Relaxed structures from a DFT study of the C11b WSi2(110) / 7.1 N atoms per nm² / C11b WSi2(110) junction

They can include metastable forms and reference structures, such as a clean host or a free molecule. Learned potentials proposed many of the starting structures, and made any amorphous part.

The stack (N5Si78W39), relaxed in r2SCAN under constraints:
122
Lattice="9.0292 0 0 4.4599 7.8509 0 0 0 35" pbc="T T F"
Si 1.114 0.648 6.5
Si 5.629 0.648 6.5
W 3.372 1.963 6.5
W 7.887 1.963 6.5
Si 5.631 3.277 6.5
Si 10.145 3.277 6.5
Si 3.344 4.574 6.5
Si 7.858 4.574 6.5
W 5.602 5.888 6.5
W 10.117 5.888 6.5
Si 7.861 7.203 6.5
Si 12.375 7.203 6.5
W 0 0 8.771
W 4.515 0 8.771
Si 2.258 1.314 8.771
Si 6.773 1.314 8.771
Si 4.486 2.611 8.771
Si 9.001 2.611 8.771
W 2.23 3.925 8.771
W 6.745 3.925 8.771
Si 4.488 5.24 8.771
Si 9.003 5.24 8.771
Si 6.716 6.536 8.771
Si 11.231 6.536 8.771
Si 1.123 0.662 11.039
Si 5.601 0.665 11.004
W 3.361 1.964 10.993
Si 10.153 3.28 11.028
Si 7.86 4.586 11.041
W 5.593 5.893 11.044
W 10.124 5.887 11.002
Si 7.848 7.199 11.049
W 7.885 1.963 11.05
Si 5.608 3.26 11.095
Si 3.362 4.563 11.056
Si 12.374 7.19 11.057
Si 6.753 1.116 13.178
W 8.946 7.819 13.207
W 9.035 0.029 13.302
Si 2.333 1.328 13.304
Si 9.021 2.687 13.284
W 11.248 3.942 13.264
W 6.762 4.022 13.254
Si 8.984 5.224 13.298
Si 11.163 6.53 13.337
Si 6.728 6.556 13.344
Si 4.495 5.197 13.359
Si 4.64 2.543 13.622
N 6.362 2.265 14.443
N 8.996 1.838 14.88
Si 12.295 7.03 15.405
Si 10.221 3.254 15.499
Si 1.16 0.696 15.637
W 3.304 1.972 15.64
Si 3.399 4.524 15.622
Si 7.719 4.65 15.602
W 10.028 5.753 15.58
W 5.553 6.033 15.604
Si 7.934 7.26 15.555
Si 6.68 1.911 16.084
N 7.382 0.423 16.549
N 7.705 3.166 16.647
N 5.136 1.953 16.895
Si 11.05 6.973 17.715
Si 4.346 5.411 17.847
W 9.019 0.118 17.946
W 4.341 0.153 17.924
Si 2.109 1.487 17.922
W 11.105 4.011 17.909
Si 8.907 5.468 17.937
Si 6.637 6.706 17.889
Si 8.849 2.704 17.98
Si 4.323 2.937 18.096
W 6.578 4.206 18.065
Si 5.55 0.816 20.098
Si 12.218 7.397 20.096
Si 1.003 0.827 20.181
W 3.26 2.145 20.221
W 7.79 2.141 20.244
Si 5.541 3.414 20.208
Si 10.019 3.447 20.195
Si 3.209 4.78 20.156
Si 7.756 4.75 20.2
W 9.992 6.043 20.224
W 5.469 6.083 20.195
Si 7.747 7.386 20.168
Si 6.645 1.473 22.449
Si 4.377 2.782 22.45
Si 8.885 2.781 22.443
Si 4.367 5.408 22.439
Si 8.886 5.409 22.446
Si 6.603 6.708 22.445
Si 11.122 6.713 22.439
W 4.398 0.173 22.462
W 8.914 0.163 22.46
Si 2.135 1.479 22.462
W 6.627 4.098 22.475
W 11.15 4.093 22.47
Si 0.997 0.817 24.721
Si 5.512 0.817 24.721
W 3.256 2.131 24.721
W 7.77 2.131 24.721
Si 5.514 3.446 24.721
Si 10.029 3.446 24.721
Si 3.227 4.742 24.721
Si 7.742 4.742 24.721
W 5.486 6.057 24.721
W 10 6.057 24.721
Si 7.744 7.371 24.721
Si 12.259 7.371 24.721
W 4.398 0.168 26.992
W 8.913 0.168 26.992
Si 2.142 1.483 26.992
Si 6.656 1.483 26.992
Si 4.37 2.78 26.992
Si 8.884 2.78 26.992
W 6.628 4.094 26.992
W 11.143 4.094 26.992
Si 4.372 5.408 26.992
Si 8.886 5.408 26.992
Si 6.599 6.705 26.992
Si 11.114 6.705 26.992

The stack (N5Si78W39), relaxed in r2SCAN under constraints:
122
Lattice="9.0292 0 0 4.4599 7.8509 0 0 0 35" pbc="T T F"
Si 1.114 0.648 6.5
Si 5.629 0.648 6.5
W 3.372 1.963 6.5
W 7.887 1.963 6.5
Si 5.631 3.277 6.5
Si 10.145 3.277 6.5
Si 3.344 4.574 6.5
Si 7.858 4.574 6.5
W 5.602 5.888 6.5
W 10.117 5.888 6.5
Si 7.861 7.203 6.5
Si 12.375 7.203 6.5
W 0 0 8.771
W 4.515 0 8.771
Si 2.258 1.314 8.771
Si 6.773 1.314 8.771
Si 4.486 2.611 8.771
Si 9.001 2.611 8.771
W 2.23 3.925 8.771
W 6.745 3.925 8.771
Si 4.488 5.24 8.771
Si 9.003 5.24 8.771
Si 6.716 6.536 8.771
Si 11.231 6.536 8.771
Si 5.606 0.643 11.025
Si 1.134 0.661 11.028
W 3.373 1.966 11.033
W 7.896 1.95 10.99
Si 5.608 3.269 11.036
Si 7.879 4.58 11.046
W 5.596 5.902 11.036
W 10.107 5.884 11.035
Si 12.356 7.186 11.012
Si 10.151 3.286 11.056
Si 3.355 4.574 11.074
Si 7.854 7.193 11.062
Si 6.76 1.303 13.135
W 6.742 3.899 13.161
W 4.46 7.833 13.195
W 4.521 0.011 13.341
Si 2.269 1.308 13.307
Si 9.021 2.625 13.349
W 2.251 3.948 13.331
Si 11.245 6.508 13.312
Si 4.516 5.217 13.394
Si 6.737 6.509 13.398
Si 4.506 2.648 13.505
Si 8.971 5.228 13.476
Si 7.303 2.883 15.307
Si 0.941 0.978 15.381
N 8.99 2.51 15.444
Si 12.171 7.545 15.405
Si 5.249 0.677 15.664
W 3.192 1.967 15.723
Si 10.275 3.598 15.728
Si 3.473 4.581 15.674
W 5.741 5.693 15.679
W 10.232 6.018 15.709
Si 7.826 7.07 15.756
N 6.849 1.308 15.978
N 6.701 4.112 16.32
N 4.63 7.582 16.32
Si 6.65 1.225 17.796
W 4.48 0.046 18.099
Si 2.217 1.38 18.108
Si 4.49 2.67 18.09
W 2.293 4.014 18.058
Si 4.48 5.315 18.138
Si 9.026 5.266 18.097
Si 6.687 6.59 18.126
Si 11.262 6.591 18.085
N 8.025 2.121 18.328
W 6.749 4.006 18.296
W 9.025 0.085 18.374
Si 10.159 3.346 20.308
Si 5.645 0.718 20.367
W 3.4 2.022 20.412
W 7.9 2.046 20.447
Si 5.615 3.31 20.439
Si 3.352 4.633 20.384
Si 7.924 4.65 20.429
W 5.62 5.947 20.424
W 10.134 5.97 20.416
Si 7.867 7.263 20.394
Si 1.157 0.758 20.45
Si 12.346 7.26 20.457
W 4.524 0.064 22.691
W 9.039 0.069 22.702
Si 2.271 1.38 22.686
Si 6.77 1.371 22.681
Si 4.5 2.677 22.68
Si 9.032 2.688 22.667
W 6.761 3.985 22.697
W 11.274 3.99 22.682
Si 4.497 5.301 22.679
Si 9.016 5.304 22.679
Si 6.734 6.603 22.679
Si 11.244 6.6 22.686
Si 1.128 0.713 24.951
Si 5.642 0.713 24.951
W 3.386 2.027 24.951
W 7.901 2.027 24.951
Si 5.644 3.341 24.951
Si 10.159 3.341 24.951
Si 3.358 4.638 24.951
Si 7.872 4.638 24.951
W 5.616 5.953 24.951
W 10.131 5.953 24.951
Si 7.874 7.267 24.951
Si 12.389 7.267 24.951
W 4.528 0.064 27.222
W 9.043 0.064 27.222
Si 2.272 1.379 27.222
Si 6.787 1.379 27.222
Si 4.5 2.675 27.222
Si 9.015 2.675 27.222
W 6.758 3.99 27.222
W 11.273 3.99 27.222
Si 4.502 5.304 27.222
Si 9.017 5.304 27.222
Si 6.73 6.601 27.222
Si 11.245 6.601 27.222

The stack (N5Si78W39), relaxed in r2SCAN under constraints:
122
Lattice="9.0292 0 0 4.4599 7.8509 0 0 0 35" pbc="T T F"
Si 1.114 0.648 6.5
Si 5.629 0.648 6.5
W 3.372 1.963 6.5
W 7.887 1.963 6.5
Si 5.631 3.277 6.5
Si 10.145 3.277 6.5
Si 3.344 4.574 6.5
Si 7.858 4.574 6.5
W 5.602 5.888 6.5
W 10.117 5.888 6.5
Si 7.861 7.203 6.5
Si 12.375 7.203 6.5
W 0 0 8.771
W 4.515 0 8.771
Si 2.258 1.314 8.771
Si 6.773 1.314 8.771
Si 4.486 2.611 8.771
Si 9.001 2.611 8.771
W 2.23 3.925 8.771
W 6.745 3.925 8.771
Si 4.488 5.24 8.771
Si 9.003 5.24 8.771
Si 6.716 6.536 8.771
Si 11.231 6.536 8.771
Si 5.613 0.649 11.036
Si 1.138 0.669 11.038
W 3.366 1.966 11.043
W 7.892 1.952 10.976
Si 5.606 3.263 11.028
Si 7.888 4.576 11.037
W 5.596 5.9 11.028
W 10.111 5.889 11.041
Si 12.347 7.183 11.026
Si 10.141 3.281 11.076
Si 3.344 4.578 11.066
Si 7.854 7.201 11.056
W 6.749 3.897 13.148
Si 6.789 1.294 13.15
W 4.489 7.793 13.17
W 4.521 0.022 13.329
W 11.26 3.961 13.331
Si 4.503 5.179 13.331
Si 6.776 6.503 13.34
Si 2.22 1.322 13.398
Si 9.023 2.566 13.411
Si 8.982 5.238 13.441
Si 11.26 6.567 13.418
Si 4.495 2.642 13.484
N 4.6 7.614 15.229
Si 7.276 2.948 15.316
N 8.955 2.533 15.477
W 5.747 5.67 15.542
Si 5.219 0.735 15.611
W 3.156 2.035 15.749
Si 10.242 3.659 15.674
Si 3.441 4.63 15.663
Si 7.772 7.157 15.736
W 10.184 6.088 15.752
N 6.765 1.411 16.019
Si 0.86 1.101 16.088
Si 12.135 7.582 16.091
N 6.708 4.187 16.337
Si 6.456 1.464 17.826
W 4.361 0.169 18.112
Si 4.369 2.84 18.08
W 11.219 4.185 18.059
Si 8.91 5.406 18.128
Si 4.393 5.493 18.076
Si 6.53 6.751 18.067
Si 2.117 1.551 18.17
Si 11.137 6.745 18.178
W 6.649 4.139 18.315
W 8.882 0.302 18.355
N 7.888 2.263 18.37
Si 10.045 3.495 20.309
Si 5.524 0.867 20.39
W 3.293 2.181 20.436
Si 3.242 4.79 20.385
Si 7.801 4.811 20.446
W 5.498 6.111 20.427
W 10.009 6.114 20.441
Si 7.747 7.413 20.395
Si 1.052 0.905 20.465
W 7.784 2.187 20.466
Si 5.489 3.472 20.456
Si 12.233 7.404 20.474
W 4.406 0.219 22.706
W 8.922 0.226 22.706
Si 2.154 1.539 22.698
Si 6.65 1.528 22.698
Si 4.384 2.834 22.698
Si 8.916 2.847 22.683
W 6.642 4.143 22.709
W 11.157 4.147 22.695
Si 4.38 5.456 22.687
Si 8.898 5.458 22.696
Si 6.618 6.758 22.689
Si 11.127 6.757 22.702
Si 1.01 0.87 24.965
Si 5.524 0.87 24.965
W 3.268 2.185 24.965
W 7.783 2.185 24.965
Si 5.526 3.499 24.965
Si 10.041 3.499 24.965
Si 3.24 4.796 24.965
Si 7.754 4.796 24.965
W 5.498 6.11 24.965
W 10.012 6.11 24.965
Si 7.756 7.425 24.965
Si 12.271 7.425 24.965
W 4.41 0.222 27.236
W 8.925 0.222 27.236
Si 2.154 1.537 27.236
Si 6.669 1.537 27.236
Si 4.382 2.833 27.236
Si 8.896 2.833 27.236
W 6.64 4.148 27.236
W 11.155 4.148 27.236
Si 4.384 5.462 27.236
Si 8.899 5.462 27.236
Si 6.612 6.759 27.236
Si 11.126 6.759 27.236

The stack (N5Si78W39), relaxed in r2SCAN under constraints:
122
Lattice="9.0292 0 0 4.4599 7.8509 0 0 0 35" pbc="T T F"
Si 1.114 0.648 6.5
Si 5.629 0.648 6.5
W 3.372 1.963 6.5
W 7.887 1.963 6.5
Si 5.631 3.277 6.5
Si 10.145 3.277 6.5
Si 3.344 4.574 6.5
Si 7.858 4.574 6.5
W 5.602 5.888 6.5
W 10.117 5.888 6.5
Si 7.861 7.203 6.5
Si 12.375 7.203 6.5
W 0 0 8.771
W 4.515 0 8.771
Si 2.258 1.314 8.771
Si 6.773 1.314 8.771
Si 4.486 2.611 8.771
Si 9.001 2.611 8.771
W 2.23 3.925 8.771
W 6.745 3.925 8.771
Si 4.488 5.24 8.771
Si 9.003 5.24 8.771
Si 6.716 6.536 8.771
Si 11.231 6.536 8.771
Si 1.125 0.661 11.038
Si 5.607 0.671 11.015
W 3.355 1.965 10.996
W 7.884 1.963 11.035
Si 7.865 4.578 11.036
W 5.599 5.884 11.04
W 10.124 5.891 10.998
Si 7.848 7.205 11.045
Si 12.372 7.186 11.038
Si 5.61 3.26 11.09
Si 10.135 3.281 11.053
Si 3.36 4.559 11.069
Si 6.814 1.132 13.21
W 8.943 7.843 13.209
Si 2.276 1.343 13.318
W 11.247 3.946 13.283
W 6.784 4.01 13.264
Si 8.997 5.245 13.264
Si 11.173 6.542 13.316
Si 6.732 6.563 13.333
W 4.476 7.841 13.278
Si 9.03 2.624 13.374
Si 4.51 5.185 13.369
Si 4.634 2.532 13.595
N 6.368 2.277 14.458
Si 12.335 7.146 15.384
Si 7.796 4.668 15.525
Si 7.898 7.322 15.545
Si 1.086 0.781 15.569
W 3.247 2.035 15.62
Si 10.117 3.346 15.552
Si 3.257 4.589 15.556
W 10.023 5.869 15.553
W 5.596 6.034 15.625
Si 6.586 1.954 16.114
N 7.379 0.505 16.56
N 7.618 3.221 16.614
N 5.05 1.907 16.85
N 5.007 4.589 17.056
Si 11.01 7.092 17.702
W 4.318 0.238 17.936
W 9.026 0.277 17.927
Si 2.124 1.615 17.93
Si 8.849 2.819 17.923
Si 4.317 3.1 17.871
W 11.059 4.16 17.915
Si 8.918 5.589 17.923
Si 6.628 6.867 17.952
W 6.705 4.375 18.09
Si 4.086 5.73 18.075
Si 5.532 0.997 20.094
Si 12.199 7.589 20.128
Si 0.999 0.995 20.184
W 3.274 2.317 20.173
W 7.781 2.32 20.218
Si 5.527 3.597 20.165
Si 10.014 3.608 20.194
Si 3.198 4.903 20.21
W 9.994 6.212 20.233
W 5.446 6.257 20.224
Si 7.741 7.537 20.193
Si 7.756 4.946 20.264
Si 6.637 1.653 22.447
Si 4.372 2.953 22.447
Si 8.872 2.955 22.448
W 8.902 0.345 22.462
W 4.39 0.351 22.462
Si 2.133 1.655 22.453
W 6.616 4.274 22.479
W 11.138 4.259 22.48
Si 4.355 5.583 22.456
Si 8.883 5.585 22.466
Si 6.593 6.888 22.469
Si 11.112 6.888 22.45
Si 0.987 0.993 24.727
Si 5.502 0.993 24.727
W 3.246 2.308 24.727
W 7.76 2.308 24.727
Si 5.504 3.622 24.727
Si 10.019 3.622 24.727
Si 3.217 4.919 24.727
Si 7.732 4.919 24.727
W 5.476 6.233 24.727
W 9.99 6.233 24.727
Si 7.734 7.547 24.727
Si 12.249 7.547 24.727
W 4.388 0.345 26.998
W 8.903 0.345 26.998
Si 2.132 1.659 26.998
Si 6.646 1.659 26.998
Si 4.36 2.956 26.998
Si 8.874 2.956 26.998
W 6.618 4.27 26.998
W 11.133 4.27 26.998
Si 4.362 5.585 26.998
Si 8.876 5.585 26.998
Si 6.59 6.881 26.998
Si 11.104 6.881 26.998

The stack (N5Si78W39), relaxed in r2SCAN under constraints:
122
Lattice="9.0292 0 0 4.4599 7.8509 0 0 0 35" pbc="T T F"
Si 1.114 0.648 6.5
Si 5.629 0.648 6.5
W 3.372 1.963 6.5
W 7.887 1.963 6.5
Si 5.631 3.277 6.5
Si 10.145 3.277 6.5
Si 3.344 4.574 6.5
Si 7.858 4.574 6.5
W 5.602 5.888 6.5
W 10.117 5.888 6.5
Si 7.861 7.203 6.5
Si 12.375 7.203 6.5
W 0 0 8.771
W 4.515 0 8.771
Si 2.258 1.314 8.771
Si 6.773 1.314 8.771
Si 4.486 2.611 8.771
Si 9.001 2.611 8.771
W 2.23 3.925 8.771
W 6.745 3.925 8.771
Si 4.488 5.24 8.771
Si 9.003 5.24 8.771
Si 6.716 6.536 8.771
Si 11.231 6.536 8.771
Si 5.63 0.642 11.038
W 3.369 1.955 11.032
W 7.884 1.967 11.015
Si 5.621 3.271 11.021
Si 10.146 3.27 11.047
Si 3.351 4.58 11.034
Si 7.874 4.575 11.025
W 5.601 5.894 11.021
W 10.126 5.887 11.03
Si 7.851 7.197 11.037
Si 1.117 0.654 11.075
Si 12.372 7.203 11.066
W 6.7 4.009 13.215
Si 6.765 1.315 13.326
Si 4.519 2.593 13.287
W 2.261 3.909 13.269
Si 4.468 5.226 13.303
Si 8.994 5.201 13.303
Si 6.736 6.541 13.315
W 4.491 7.783 13.263
W 8.971 7.814 13.271
Si 2.23 1.272 13.437
Si 9.021 2.585 13.375
Si 11.265 6.532 13.37
N 6.726 1.486 15.178
N 8.928 2.617 15.267
Si 5.777 3.1 15.504
Si 7.987 4.269 15.498
Si 3.45 4.563 15.546
Si 7.754 7.185 15.54
Si 5.494 0.384 15.563
W 3.516 1.919 15.584
Si 10.491 3.222 15.607
W 10.073 5.714 15.569
W 5.536 5.977 15.588
N 4.495 7.629 15.7
Si 8.21 1.224 15.922
N 10.808 7.328 16.789
N 8.006 1.642 17.569
Si 2.363 1.123 17.777
Si 9.052 5.066 17.844
Si 4.643 2.412 17.857
W 2.329 3.789 17.905
W 6.83 3.795 17.864
Si 4.608 5.067 17.854
Si 6.829 6.383 17.856
W 8.984 7.646 17.905
Si 11.459 6.318 18.025
W 4.629 7.608 17.961
Si 9.23 2.652 18.2
Si 5.732 0.507 20.087
Si 5.742 3.083 20.124
W 5.706 5.725 20.144
Si 1.233 0.51 20.157
W 3.466 1.82 20.174
W 8 1.825 20.244
Si 3.476 4.424 20.172
Si 7.96 4.429 20.179
W 10.222 5.726 20.168
Si 7.952 7.046 20.152
Si 12.466 7.093 20.169
Si 10.296 3.135 20.276
Si 2.371 1.159 22.445
Si 4.6 2.462 22.422
W 6.851 3.781 22.439
Si 4.599 5.092 22.435
Si 6.825 6.389 22.431
Si 11.342 6.393 22.428
W 4.576 7.699 22.446
W 9.086 7.7 22.426
Si 6.874 1.164 22.458
Si 9.106 2.459 22.45
W 2.349 3.787 22.462
Si 9.107 5.094 22.455
Si 1.223 0.501 24.708
Si 5.737 0.501 24.708
W 3.481 1.815 24.708
W 7.996 1.815 24.708
Si 5.74 3.129 24.708
Si 10.254 3.129 24.708
Si 3.453 4.426 24.708
Si 7.967 4.426 24.708
W 5.711 5.74 24.708
W 10.226 5.74 24.708
Si 7.97 7.055 24.708
Si 12.484 7.055 24.708
Si 2.367 1.167 26.979
Si 6.882 1.167 26.979
Si 4.595 2.463 26.979
Si 9.11 2.463 26.979
W 2.339 3.778 26.979
W 6.854 3.778 26.979
Si 4.597 5.092 26.979
Si 9.112 5.092 26.979
Si 6.825 6.389 26.979
Si 11.34 6.389 26.979
W 4.569 7.703 26.979
W 9.083 7.703 26.979

The stack (N5Si78W39), relaxed in r2SCAN under constraints:
122
Lattice="9.0292 0 0 4.4599 7.8509 0 0 0 35" pbc="T T F"
Si 1.114 0.648 6.5
Si 5.629 0.648 6.5
W 3.372 1.963 6.5
W 7.887 1.963 6.5
Si 5.631 3.277 6.5
Si 10.145 3.277 6.5
Si 3.344 4.574 6.5
Si 7.858 4.574 6.5
W 5.602 5.888 6.5
W 10.117 5.888 6.5
Si 7.861 7.203 6.5
Si 12.375 7.203 6.5
W 0 0 8.771
W 4.515 0 8.771
Si 2.258 1.314 8.771
Si 6.773 1.314 8.771
Si 4.486 2.611 8.771
Si 9.001 2.611 8.771
W 2.23 3.925 8.771
W 6.745 3.925 8.771
Si 4.488 5.24 8.771
Si 9.003 5.24 8.771
Si 6.716 6.536 8.771
Si 11.231 6.536 8.771
Si 5.621 0.634 11.008
W 3.367 1.961 11.032
W 7.89 1.953 11.036
Si 5.602 3.271 11.028
Si 3.355 4.576 11.049
Si 7.886 4.586 11.014
W 5.593 5.905 11.035
W 10.128 5.882 11.011
Si 1.11 0.652 11.079
Si 10.15 3.272 11.057
Si 7.849 7.197 11.058
Si 12.372 7.206 11.066
Si 6.641 1.338 13.239
W 6.707 3.975 13.152
W 8.952 7.811 13.225
Si 9.046 2.659 13.285
W 2.261 3.916 13.29
Si 8.967 5.224 13.342
Si 11.204 6.504 13.308
Si 6.722 6.574 13.334
W 9.021 0.035 13.385
Si 2.275 1.312 13.401
Si 4.517 2.592 13.372
Si 4.467 5.246 13.351
N 7.319 1.074 14.857
N 6.597 3.859 15.211
W 3.433 1.93 15.646
Si 10.309 3.231 15.564
Si 3.429 4.601 15.649
W 10.121 5.702 15.552
W 5.667 5.866 15.605
Si 8.032 7.186 15.557
Si 12.024 7.334 15.619
Si 1.27 0.619 15.731
Si 6.736 2.265 15.966
Si 8.032 4.529 15.972
N 5.243 1.854 16.719
N 7.992 2.897 16.915
N 7.33 0.023 17.264
W 4.827 0.073 17.906
Si 4.773 5.305 17.944
Si 2.506 1.349 18.019
W 2.44 3.945 18
Si 9.281 5.378 18.022
Si 7.009 6.661 18.013
W 0.334 0.008 18.129
Si 9.198 2.528 18.13
Si 4.801 2.856 18.135
Si 11.633 6.443 18.212
W 7.019 4.202 18.283
Si 5.935 0.796 20.214
Si 8.163 7.354 20.247
Si 1.417 0.767 20.31
W 3.661 2.09 20.308
Si 10.415 3.39 20.325
Si 3.636 4.68 20.317
W 10.406 6.013 20.314
Si 12.653 7.349 20.33
W 8.197 2.094 20.412
Si 5.941 3.359 20.359
Si 8.161 4.716 20.377
W 5.875 6.032 20.369
W 0.293 0.112 22.61
W 4.807 0.119 22.585
Si 2.546 1.43 22.592
Si 7.048 1.421 22.599
Si 4.777 2.726 22.587
Si 9.293 2.727 22.589
W 2.52 4.045 22.6
W 7.034 4.044 22.624
Si 4.778 5.355 22.596
Si 9.288 5.362 22.615
Si 7.015 6.657 22.578
Si 11.522 6.659 22.58
Si 1.404 0.763 24.864
Si 5.919 0.763 24.864
W 3.663 2.078 24.864
W 8.177 2.078 24.864
Si 5.921 3.392 24.864
Si 10.436 3.392 24.864
Si 3.634 4.689 24.864
Si 8.149 4.689 24.864
W 5.893 6.003 24.864
W 10.407 6.003 24.864
Si 8.151 7.318 24.864
Si 12.665 7.318 24.864
W 0.29 0.115 27.135
W 4.805 0.115 27.135
Si 2.549 1.429 27.135
Si 7.063 1.429 27.135
Si 4.776 2.726 27.135
Si 9.291 2.726 27.135
W 2.52 4.04 27.135
W 7.035 4.04 27.135
Si 4.779 5.355 27.135
Si 9.293 5.355 27.135
Si 7.006 6.651 27.135
Si 11.521 6.651 27.135

The stack (N5Si78W39), relaxed in r2SCAN under constraints:
122
Lattice="9.0292 0 0 4.4599 7.8509 0 0 0 35" pbc="T T F"
Si 1.114 0.648 6.5
Si 5.629 0.648 6.5
W 3.372 1.963 6.5
W 7.887 1.963 6.5
Si 5.631 3.277 6.5
Si 10.145 3.277 6.5
Si 3.344 4.574 6.5
Si 7.858 4.574 6.5
W 5.602 5.888 6.5
W 10.117 5.888 6.5
Si 7.861 7.203 6.5
Si 12.375 7.203 6.5
W 0 0 8.771
W 4.515 0 8.771
Si 2.258 1.314 8.771
Si 6.773 1.314 8.771
Si 4.486 2.611 8.771
Si 9.001 2.611 8.771
W 2.23 3.925 8.771
W 6.745 3.925 8.771
Si 4.488 5.24 8.771
Si 9.003 5.24 8.771
Si 6.716 6.536 8.771
Si 11.231 6.536 8.771
Si 1.139 0.665 11.018
Si 5.602 0.672 11.019
W 3.359 1.97 11.007
W 7.883 1.971 11.026
Si 7.868 4.588 11.049
W 5.601 5.875 11.035
W 10.123 5.883 11.004
Si 12.351 7.175 10.999
Si 5.614 3.265 11.103
Si 10.149 3.286 11.056
Si 3.354 4.554 11.085
Si 7.852 7.203 11.057
Si 6.808 1.136 13.201
W 4.453 7.824 13.165
W 8.952 7.85 13.225
Si 2.305 1.335 13.348
Si 9.02 2.644 13.251
W 6.793 4.035 13.277
Si 8.995 5.253 13.349
Si 11.17 6.545 13.318
Si 6.731 6.576 13.342
W 11.205 3.943 13.368
Si 4.498 5.206 13.373
Si 4.669 2.551 13.637
N 6.401 2.299 14.454
Si 0.516 0.644 15.347
Si 12.198 7.014 15.477
W 10.036 5.931 15.629
Si 7.91 7.365 15.582
W 3.341 2.061 15.686
Si 3.527 4.546 15.687
Si 7.741 4.772 15.661
W 5.546 6.113 15.651
Si 10.314 3.528 15.76
Si 6.721 2.028 16.107
N 7.861 0.751 16.239
N 1.256 1.827 16.263
N 7.74 3.278 16.674
N 5.169 1.953 16.852
Si 4.452 5.59 17.933
Si 6.684 6.938 17.937
W 4.437 0.302 17.981
W 9.065 0.342 17.965
Si 8.951 5.628 17.996
Si 11.128 6.89 17.995
Si 2.229 1.696 18.053
Si 8.845 3.021 18.12
Si 4.538 3.083 18.097
W 11.25 4.254 18.052
W 6.703 4.457 18.169
Si 5.643 1.029 20.16
Si 7.835 7.602 20.248
Si 12.32 7.627 20.201
Si 1.083 1.045 20.254
W 3.368 2.357 20.295
W 7.875 2.366 20.338
Si 5.636 3.633 20.284
Si 10.122 3.661 20.304
Si 3.329 4.973 20.277
Si 7.835 4.993 20.305
W 5.544 6.317 20.294
W 10.094 6.261 20.3
W 4.492 0.385 22.546
Si 2.232 1.695 22.545
Si 6.736 1.691 22.539
Si 4.472 2.995 22.537
Si 8.977 2.996 22.536
Si 4.462 5.627 22.539
Si 6.694 6.929 22.531
Si 11.214 6.928 22.523
W 9.006 0.383 22.551
W 6.719 4.318 22.566
W 11.24 4.31 22.562
Si 8.976 5.627 22.553
Si 1.092 1.033 24.812
Si 5.606 1.033 24.812
W 3.35 2.347 24.812
W 7.864 2.347 24.812
Si 5.608 3.662 24.812
Si 10.123 3.662 24.812
Si 3.321 4.958 24.812
Si 7.836 4.958 24.812
W 5.58 6.273 24.812
W 10.094 6.273 24.812
Si 7.838 7.587 24.812
Si 12.353 7.587 24.812
W 4.492 0.384 27.083
W 9.007 0.384 27.083
Si 2.236 1.699 27.083
Si 6.751 1.699 27.083
Si 4.464 2.995 27.083
Si 8.978 2.995 27.083
W 6.722 4.31 27.083
W 11.237 4.31 27.083
Si 4.466 5.624 27.083
Si 8.981 5.624 27.083
Si 6.694 6.921 27.083
Si 11.208 6.921 27.083
